Relaxed crystal structures

Rb2PtC4 (P-3m1), relaxed in r2SCAN+rVV10:
{"group": "P-3m1", "cell": {"a": 5.291, "c": 7.729}, "sites": [["Pt", "1a", 0, 0, 0], ["C", "2c", 0, 0, 0.2505], ["C", "2c", 0, 0, 0.4127], ["Rb", "2d", "1/3", "2/3", 0.223]]}
